Relaxed surfaces of CsSb9Te7Hf16Si16 (Cm)

Miller indices refer to the conventional cell with roughly a = 10.4 Å, b = 10.4 Å, c = 21.4 Å, beta = 97.0°. A slab's termination, or an adsorbate's site, needn't be the most stable one. Unless it was free, the lattice is the bulk crystal's, which may come from another functional.

A (011) slab (3 Cs, 48 Hf, 27 Sb, 48 Si and 21 Te atoms), relaxed in r2SCAN+rVV10 with the first 57 atoms held:
147
Lattice="10.415 0 0 -2.7415 23.7392 0 0 0 30.2112" pbc="T T F"
Hf 2.601 1.993 12.576
Hf 7.811 1.994 12.576
Te -0.001 8.099 12.66
Te 5.206 8.099 12.66
Te 7.674 14.466 12.871
Sb 2.465 14.599 12.936
Hf -0.139 20.606 12.97
Hf 5.069 20.605 12.972
Si -1.44 18.176 13.23
Si 1.163 18.177 13.232
Si 3.767 18.173 13.231
Si 6.368 18.171 13.229
Hf -0.138 15.726 13.486
Hf 5.066 15.705 13.476
Sb 2.465 21.754 13.532
Sb 7.672 21.754 13.531
Hf -0.002 5.728 14.4
Hf 5.206 5.71 14.391
Sb -0.139 23.438 14.354
Sb 5.069 23.438 14.354
Si 1.3 3.279 14.653
Si 3.903 3.275 14.653
Si 6.509 3.275 14.653
Si 9.112 3.279 14.653
Hf 5.206 0.85 14.917
Hf -0.001 0.851 14.916
Te 2.602 6.956 15
Te 7.81 6.956 15
Te -0.139 13.357 15.229
Te 5.068 13.358 15.227
Hf 2.466 19.458 15.309
Hf 7.671 19.456 15.308
Si -1.44 17.03 15.576
Si 1.163 17.033 15.575
Si 3.767 17.03 15.573
Si 6.368 17.027 15.572
Hf 2.465 14.565 15.816
Hf 7.672 14.564 15.819
Sb -0.14 20.61 15.871
Sb 5.068 20.611 15.872
Cs 5.204 9.599 16.291
Hf 2.602 4.583 16.74
Hf 7.81 4.583 16.74
Sb 2.464 22.295 16.695
Sb 7.672 22.297 16.696
Si 1.302 2.133 16.991
Si 3.905 2.135 16.994
Si 6.508 2.136 16.994
Si 9.111 2.133 16.991
Te -0.001 5.813 17.341
Te 5.206 5.813 17.34
Hf -0.138 23.447 17.257
Hf 5.067 23.447 17.257
Te 2.466 12.18 17.551
Sb 7.673 12.313 17.616
Hf -0.139 18.319 17.653
Hf 5.069 18.32 17.65
Sb 7.672 17.805 7.94
Te 2.465 16.883 8.118
Sb 0.03 0.231 8.411
Sb 5.171 0.265 8.411
Hf -0.118 22.739 8.412
Hf 5.044 22.826 8.424
Si 1.106 20.343 8.62
Si 3.826 20.374 8.621
Si -1.377 20.334 8.77
Si 6.295 20.363 8.773
Hf -0.087 17.971 8.924
Hf 5.016 17.987 8.927
Sb 2.603 2.977 9.058
Sb 7.813 2.429 9.5
Te 2.584 8.72 9.526
Te 7.827 8.764 9.556
Hf -0.016 7.647 9.93
Hf 5.219 7.685 9.94
Si 6.512 5.353 10.048
Si 9.1 5.334 10.054
Si 1.314 5.352 10.13
Si 3.901 5.369 10.127
Hf 0.031 2.975 10.258
Hf 5.178 2.986 10.254
Te -0.206 15.597 10.5
Te 5.131 15.599 10.497
Hf 2.462 21.781 10.545
Hf 7.672 21.799 10.571
Si 1.173 19.301 10.934
Si 3.756 19.31 10.934
Si -1.434 19.309 10.978
Si 6.361 19.316 10.978
Hf 2.47 16.842 11.093
Hf 7.665 16.901 11.098
Sb -0.14 22.947 11.187
Sb 5.065 22.956 11.181
Cs 0.063 11.816 11.434
Sb 0.007 0.816 12.017
Sb 5.198 0.815 12.014
Hf 7.811 6.743 12.018
Hf 2.602 6.765 12.053
Si 6.468 4.364 12.338
Si 9.155 4.364 12.343
Si 1.261 4.37 12.369
Si 3.942 4.369 12.363
Si -1.474 15.936 17.855
Si 1.197 15.938 17.851
Si 3.725 15.945 17.853
Si 6.41 15.943 17.857
Hf -0.149 13.539 18.182
Hf 5.078 13.561 18.193
Sb 2.465 19.496 18.209
Sb 7.672 19.498 18.212
Sb -0.136 21.099 19.021
Sb 5.065 21.098 19.023
Hf -0.001 3.446 19.114
Hf 5.206 3.458 19.133
Si 1.3 1.012 19.294
Si 3.903 1.016 19.293
Si 6.509 1.015 19.294
Si 9.113 1.011 19.296
Te 2.602 4.719 19.673
Te 7.81 4.718 19.671
Hf 2.463 22.265 19.678
Hf 7.674 22.259 19.671
Hf 2.461 17.323 19.96
Hf 7.676 17.33 19.961
Si -1.416 14.968 20.109
Si 1.146 14.961 20.104
Si 3.78 14.973 20.109
Si 6.349 14.98 20.113
Hf 2.471 12.646 20.281
Hf 7.666 12.63 20.311
Te 5.044 11.593 20.744
Te -0.114 11.594 20.797
Cs -0.012 7.458 20.891
Sb -0.142 17.482 21.013
Sb 5.071 17.519 20.984
Hf 2.599 2.34 21.325
Hf 7.813 2.339 21.326
Si -1.389 23.717 21.548
Si 1.094 23.713 21.541
Si 3.834 23.711 21.539
Si 6.32 23.715 21.546
Sb 2.463 20.038 21.775
Sb 7.673 20.045 21.771
Hf -0.138 21.3 21.789
Hf 5.066 21.296 21.792
Te 5.207 3.392 22.086
Te -0.002 3.474 22.081
